Relaxed surfaces of NaPd4 (I4/m)

Miller indices refer to the conventional cell with roughly a = 6.3 Å, c = 4.0 Å. A slab's termination, or an adsorbate's site, needn't be the most stable one. Unless it was free, the lattice is the bulk crystal's, which may come from another functional.

A (312) slab (8 Na and 32 Pd atoms, net moment 7.5 μB), relaxed in r2SCAN with the first 20 atoms held:
40
Lattice="4.8341 0 0 1.5128 11.4285 0 0 0 27.4563" pbc="T T F"
Pd 2.383 0.006 11.624
Pd 0.79 2.322 11.621
Pd 3.986 4.579 11.64
Na 2.343 6.878 11.623
Pd 5.535 9.177 11.605
Pd 4.816 0.028 13.044
Na 3.173 2.327 13.026
Pd 1.531 4.626 13.009
Pd 4.726 6.883 13.027
Pd 3.134 9.199 13.025
Pd 2.361 0.075 14.413
Pd 0.722 2.333 14.431
Pd 3.964 4.649 14.429
Pd 2.325 6.906 14.448
Na 5.517 9.205 14.43
Pd 4.794 0.098 15.833
Na 1.513 4.654 15.834
Pd 4.704 6.953 15.816
Pd 3.065 9.21 15.835
Pd 3.155 2.356 15.851
Na 1.539 4.638 7.315
Na 5.433 9.351 8.532
Pd 0.679 2.285 8.989
Pd 3.976 4.595 8.977
Pd 2.433 6.863 8.984
Pd 3.115 2.232 10.114
Pd 4.842 6.937 10.094
Pd 1.565 4.556 10.223
Pd 4.815 0.058 10.337
Pd 3.102 9.16 10.277
Pd 2.362 0.046 17.12
Pd 0.754 2.372 17.179
Pd 2.291 6.976 17.234
Pd 5.575 9.3 17.342
Pd 3.848 4.595 17.362
Pd 1.423 4.669 18.472
Pd 4.714 6.937 18.479
Pd 3.177 9.247 18.467
Na 3.257 2.181 18.925
Na 2.317 6.894 20.141

A (121) slab (5 Na and 20 Pd atoms, net moment 4.9 μB), relaxed in r2SCAN:
25
Lattice="4.8341 0 0 -2.3431 7.0196 0 0 0 23.9922" pbc="T T F"
Na 4.001 1.363 6.616
Pd 1.629 2.796 7.537
Pd -0.785 4.205 7.503
Pd 1.652 5.541 7.522
Pd -0.791 6.931 7.522
Pd 3.221 0.053 9.639
Pd 0.772 1.357 9.658
Pd 3.259 2.767 9.684
Na 0.855 4.218 9.77
Pd -1.539 5.595 9.784
Pd 2.423 1.396 11.925
Na 0 0 11.996
Pd -0.003 2.826 11.968
Pd 2.494 4.194 12.025
Pd 0.068 5.624 12.067
Pd 4.03 1.425 14.209
Na 1.636 2.802 14.223
Pd -0.768 4.253 14.308
Pd 1.719 5.662 14.334
Pd -0.73 6.967 14.353
Pd 3.282 0.088 16.47
Pd 0.839 1.478 16.47
Pd 3.276 2.814 16.489
Pd 0.862 4.224 16.455
Na -1.51 5.657 17.376

A (211) slab (5 Na and 20 Pd atoms, net moment 4.5 μB), relaxed in r2SCAN with the first 9 atoms held:
25
Lattice="4.8341 0 0 2.3431 7.0196 0 0 0 25.8141" pbc="T T F"
Pd 4.794 6.733 11.082
Pd 1.553 4.464 11.548
Pd 3.192 2.249 11.981
Na 0 0 12.458
Pd 3.986 4.771 12.935
Pd 5.625 2.555 13.368
Pd 2.383 0.286 13.833
Pd 6.365 5.09 14.266
Na 3.173 2.842 14.743
Na 0.782 1.287 7.406
Pd 3.949 3.744 7.687
Pd 4.825 6.13 8.474
Pd 1.561 3.909 8.765
Pd 3.215 1.631 9.231
Pd 2.389 6.465 9.63
Na 3.972 4.192 10.27
Pd 0.819 1.933 10.556
Pd 4.83 0.624 15.178
Pd 3.983 5.433 15.674
Pd 5.542 3.245 16.244
Pd 2.298 0.914 16.61
Pd 6.424 5.718 16.925
Pd 3.101 3.433 17.384
Pd 4.674 1.23 17.766
Na 4.093 5.922 18.666

A (110) slab (6 Na and 24 Pd atoms, net moment 4.4 μB), relaxed in r2SCAN:
30
Lattice="4.8341 0 0 1.5128 7.2933 0 0 0 28.0182" pbc="T T F"
Na 0.059 0.023 7.14
Pd 0.844 2.61 8.456
Pd 4.006 6.2 8.463
Pd 3.211 1.466 9.13
Pd 1.559 5.111 9.164
Pd 3.954 3.99 9.949
Pd 0.802 0.375 9.955
Pd 1.564 2.911 10.984
Pd 4.748 6.569 10.972
Na 4 1.822 11.775
Na 2.348 5.472 11.782
Pd 1.609 0.731 12.711
Pd 4.778 4.38 12.696
Pd 2.362 3.276 13.599
Pd 5.534 6.925 13.595
Pd 4.815 2.194 14.419
Pd 3.156 5.838 14.423
Pd 2.399 1.09 15.322
Pd 5.568 4.739 15.307
Na 3.177 3.648 16.243
Na 6.342 7.291 16.236
Pd 0.779 2.558 17.034
Pd 3.942 6.194 17.047
Pd 3.224 1.48 18.069
Pd 1.541 5.095 18.063
Pd 0.784 0.359 18.854
Pd 3.966 4.004 18.888
Pd 1.499 2.86 19.563
Pd 4.684 6.563 19.555
Na 2.284 5.447 20.878
